Relaxed structures: Ir(001) on Ta2O5(111) (B-type pentoxide structure)

The metal film is strained to fit the substrate, and the learned potential PET-MAD placed it. DFT then relaxed the substrate's upper half and the film's two nearest planes, with the rest of the film rigid.

The substrate's slab alone (60 O and 24 Ta atoms), relaxed in r2SCAN+rVV10:
84
Lattice="-0.4528 7.3254 0 -13.6693 0 0 0 0 28.1753" pbc="T T F"
O -11.027 1.044 5.5
O -4.192 1.044 5.5
O -13.609 6.979 5.936
O -6.774 6.979 5.936
O -11.256 4.797 5.952
O -4.421 4.797 5.952
O -13.083 2.85 6.247
O -6.248 2.85 6.247
Ta -11.179 2.67 6.421
Ta -4.344 2.67 6.421
O -9.194 2.781 6.409
O -2.36 2.781 6.409
Ta -11.599 6.576 6.381
Ta -4.764 6.576 6.381
O -9.735 6.971 7.013
O -2.901 6.971 7.013
O -7.863 4.953 7.202
O -1.029 4.953 7.202
Ta -7.879 6.835 7.433
Ta -1.045 6.835 7.433
Ta -7.709 3.128 7.468
Ta -0.874 3.128 7.468
O -12.482 6.394 7.989
O -5.647 6.394 7.989
O -11.288 2.05 8.139
O -4.453 2.05 8.139
O -7.032 1.28 8.318
O -0.198 1.28 8.318
O -13.081 3.772 9.036
O -6.247 3.772 9.036
O -8.824 3.111 9.109
O -1.99 3.111 9.109
O -7.891 6.126 9.492
O -1.056 6.126 9.492
Ta -12.45 1.891 9.84
Ta -5.615 1.891 9.84
O -10.755 5.445 9.83
O -3.92 5.445 9.83
Ta -12.662 5.528 9.813
Ta -5.827 5.528 9.813
O -12.114 0.135 10.263
O -5.28 0.135 10.263
O -9.238 0.711 10.404
O -2.403 0.711 10.404
Ta -2.257 2.649 10.838
O -11.078 2.746 10.83
Ta -9.169 2.704 10.826
O -4.211 2.675 10.85
Ta -9.337 6.287 10.823
Ta -2.476 6.282 10.823
O -7.116 2.09 11.141
O -0.266 2.097 11.077
O -8.72 4.411 11.639
O -1.914 4.389 11.648
O -13.009 5.027 11.553
O -6.159 5.079 11.569
O -1.102 6.842 12.302
O -7.965 6.904 12.337
O -10.523 6.12 12.526
O -3.714 6.14 12.507
O -9.244 1.852 12.672
O -2.364 1.757 12.803
Ta -0.128 1.243 13.248
Ta -7.24 1.391 13.157
Ta -0.44 4.97 13.205
Ta -7.244 5.086 13.228
O -11.865 1.236 13.4
O -5.309 1.216 13.364
O -0.285 3.163 13.517
O -7.029 3.267 13.516
Ta -3.678 1.721 14.086
O -12.622 5.394 14.237
Ta -10.648 5.527 14.245
Ta -3.8 5.63 14.23
Ta -10.218 1.632 14.272
O -5.798 5.594 14.289
O -8.732 5.338 14.409
O -1.942 5.308 14.404
O -3.908 3.512 14.575
O -8.206 1.202 14.723
O -10.566 3.405 14.728
O -0.628 0.798 14.844
O -3.406 0.083 15.052
O -10.803 7.166 15.153

The strained film alone (56 Ir atoms), relaxed in r2SCAN+rVV10:
56
Lattice="-0.4528 7.3254 0 -13.6693 0 0 0 0 28.1753" pbc="T T F"
Ir -7.177 6.333 16.388
Ir -5.675 1.281 16.522
Ir -3.762 3.046 16.488
Ir -2.159 5.072 16.532
Ir -9.216 4.968 16.698
Ir -4.788 5.508 16.72
Ir -2.951 0.465 16.808
Ir -12.66 0.996 16.845
Ir -8.521 1.394 16.801
Ir -1.179 2.607 16.794
Ir -10.798 2.954 16.83
Ir -6.834 3.604 16.791
Ir -12.976 4.633 16.835
Ir -11.061 6.705 16.83
Ir -0.881 0.658 18.637
Ir -9.093 6.897 18.633
Ir -4.755 0.144 18.697
Ir -10.686 1.176 18.681
Ir -6.8 1.737 18.739
Ir -12.723 2.785 18.683
Ir -8.845 3.284 18.677
Ir -4.98 3.804 18.713
Ir -1.068 4.384 18.739
Ir -10.928 4.836 18.67
Ir -3.137 5.921 18.713
Ir -12.955 6.457 18.667
Ir -2.909 2.239 18.759
Ir -6.999 5.413 18.767
Ir -2.81 0.414 20.63
Ir -12.606 0.937 20.63
Ir -8.733 1.461 20.63
Ir -4.86 1.984 20.63
Ir -0.987 2.507 20.63
Ir -10.783 3.03 20.63
Ir -6.91 3.554 20.63
Ir -3.037 4.077 20.63
Ir -12.833 4.6 20.63
Ir -8.96 5.123 20.63
Ir -5.086 5.647 20.63
Ir -1.213 6.17 20.63
Ir -11.009 6.693 20.63
Ir -7.136 7.216 20.63
Ir -4.747 0.153 22.547
Ir -0.874 0.676 22.547
Ir -10.67 1.199 22.547
Ir -6.797 1.722 22.547
Ir -2.923 2.246 22.547
Ir -12.72 2.769 22.547
Ir -8.846 3.292 22.547
Ir -4.973 3.815 22.547
Ir -1.1 4.339 22.547
Ir -10.896 4.862 22.547
Ir -7.023 5.385 22.547
Ir -3.15 5.908 22.547
Ir -12.946 6.432 22.547
Ir -9.073 6.955 22.547

The substrate's slab alone (60 O and 24 Ta atoms), relaxed in r2SCAN+rVV10:
84
Lattice="-0.4528 7.3254 0 -13.6693 0 0 0 0 28.1753" pbc="T T F"
O -11.027 1.044 5.5
O -4.192 1.044 5.5
O -13.609 6.979 5.936
O -6.774 6.979 5.936
O -11.256 4.797 5.952
O -4.421 4.797 5.952
O -13.083 2.85 6.247
O -6.248 2.85 6.247
Ta -11.179 2.67 6.421
Ta -4.344 2.67 6.421
O -9.194 2.781 6.409
O -2.36 2.781 6.409
Ta -11.599 6.576 6.381
Ta -4.764 6.576 6.381
O -9.735 6.971 7.013
O -2.901 6.971 7.013
O -7.863 4.953 7.202
O -1.029 4.953 7.202
Ta -7.879 6.835 7.433
Ta -1.045 6.835 7.433
Ta -7.709 3.128 7.468
Ta -0.874 3.128 7.468
O -12.482 6.394 7.989
O -5.647 6.394 7.989
O -11.288 2.05 8.139
O -4.453 2.05 8.139
O -7.032 1.28 8.318
O -0.198 1.28 8.318
O -13.081 3.772 9.036
O -6.247 3.772 9.036
O -8.824 3.111 9.109
O -1.99 3.111 9.109
O -7.891 6.126 9.492
O -1.056 6.126 9.492
Ta -12.45 1.891 9.84
Ta -5.615 1.891 9.84
O -10.755 5.445 9.83
O -3.92 5.445 9.83
Ta -12.662 5.528 9.813
Ta -5.827 5.528 9.813
O -12.114 0.135 10.263
O -5.28 0.135 10.263
O -9.238 0.711 10.404
O -2.403 0.711 10.404
O -11.067 2.734 10.811
Ta -9.141 2.683 10.839
O -4.232 2.734 10.811
Ta -2.306 2.683 10.839
Ta -9.334 6.288 10.827
Ta -2.499 6.288 10.827
O -7.092 2.06 11.168
O -0.258 2.06 11.168
O -8.721 4.407 11.632
O -1.886 4.407 11.632
O -12.985 5.067 11.561
O -6.15 5.067 11.561
O -7.935 6.898 12.345
O -1.101 6.898 12.345
O -10.511 6.123 12.532
O -3.676 6.123 12.532
O -9.328 1.796 12.663
O -2.493 1.796 12.663
Ta -7.096 1.354 13.222
Ta -0.262 1.354 13.222
Ta -7.249 5.06 13.211
Ta -0.414 5.06 13.211
O -7.101 3.235 13.466
O -0.267 3.235 13.466
O -12.075 1.213 13.639
O -5.24 1.213 13.639
Ta -10.617 5.515 14.248
Ta -3.783 5.515 14.248
Ta -10.212 1.607 14.268
Ta -3.377 1.607 14.268
O -12.605 5.409 14.27
O -5.771 5.409 14.27
O -8.715 5.336 14.426
O -1.88 5.336 14.426
O -8.198 1.205 14.716
O -1.363 1.205 14.716
O -10.549 3.386 14.707
O -3.714 3.386 14.707
O -10.776 7.147 15.161
O -3.941 7.147 15.161

The strained film alone (56 Ir atoms), relaxed in r2SCAN+rVV10:
56
Lattice="-0.4528 7.3254 0 -13.6693 0 0 0 0 28.1753" pbc="T T F"
Ir -12.19 0.373 17.249
Ir -8.316 0.897 17.249
Ir -4.443 1.42 17.249
Ir -0.57 1.943 17.249
Ir -10.366 2.466 17.249
Ir -6.493 2.989 17.249
Ir -2.62 3.513 17.249
Ir -12.416 4.036 17.249
Ir -8.543 4.559 17.249
Ir -4.67 5.082 17.249
Ir -0.797 5.606 17.249
Ir -10.593 6.129 17.249
Ir -6.719 6.652 17.249
Ir -2.846 7.175 17.249
Ir -0.456 0.112 19.105
Ir -10.252 0.635 19.105
Ir -6.379 1.158 19.105
Ir -2.506 1.682 19.105
Ir -12.302 2.205 19.105
Ir -8.429 2.728 19.105
Ir -4.556 3.251 19.105
Ir -0.682 3.775 19.105
Ir -10.479 4.298 19.105
Ir -6.605 4.821 19.105
Ir -2.732 5.344 19.105
Ir -12.528 5.868 19.105
Ir -8.655 6.391 19.105
Ir -4.782 6.914 19.105
Ir -12.188 0.374 21.065
Ir -8.315 0.897 21.065
Ir -4.442 1.421 21.065
Ir -0.568 1.944 21.065
Ir -10.365 2.467 21.065
Ir -6.491 2.99 21.065
Ir -2.618 3.514 21.065
Ir -12.414 4.037 21.065
Ir -8.541 4.56 21.065
Ir -4.668 5.083 21.065
Ir -0.795 5.607 21.065
Ir -10.591 6.13 21.065
Ir -6.718 6.653 21.065
Ir -2.845 7.176 21.065
Ir -0.455 0.113 22.982
Ir -10.251 0.636 22.982
Ir -6.378 1.159 22.982
Ir -2.505 1.682 22.982
Ir -12.301 2.206 22.982
Ir -8.428 2.729 22.982
Ir -4.555 3.252 22.982
Ir -0.682 3.775 22.982
Ir -10.478 4.299 22.982
Ir -6.605 4.822 22.982
Ir -2.732 5.345 22.982
Ir -12.528 5.868 22.982
Ir -8.654 6.391 22.982
Ir -4.781 6.915 22.982
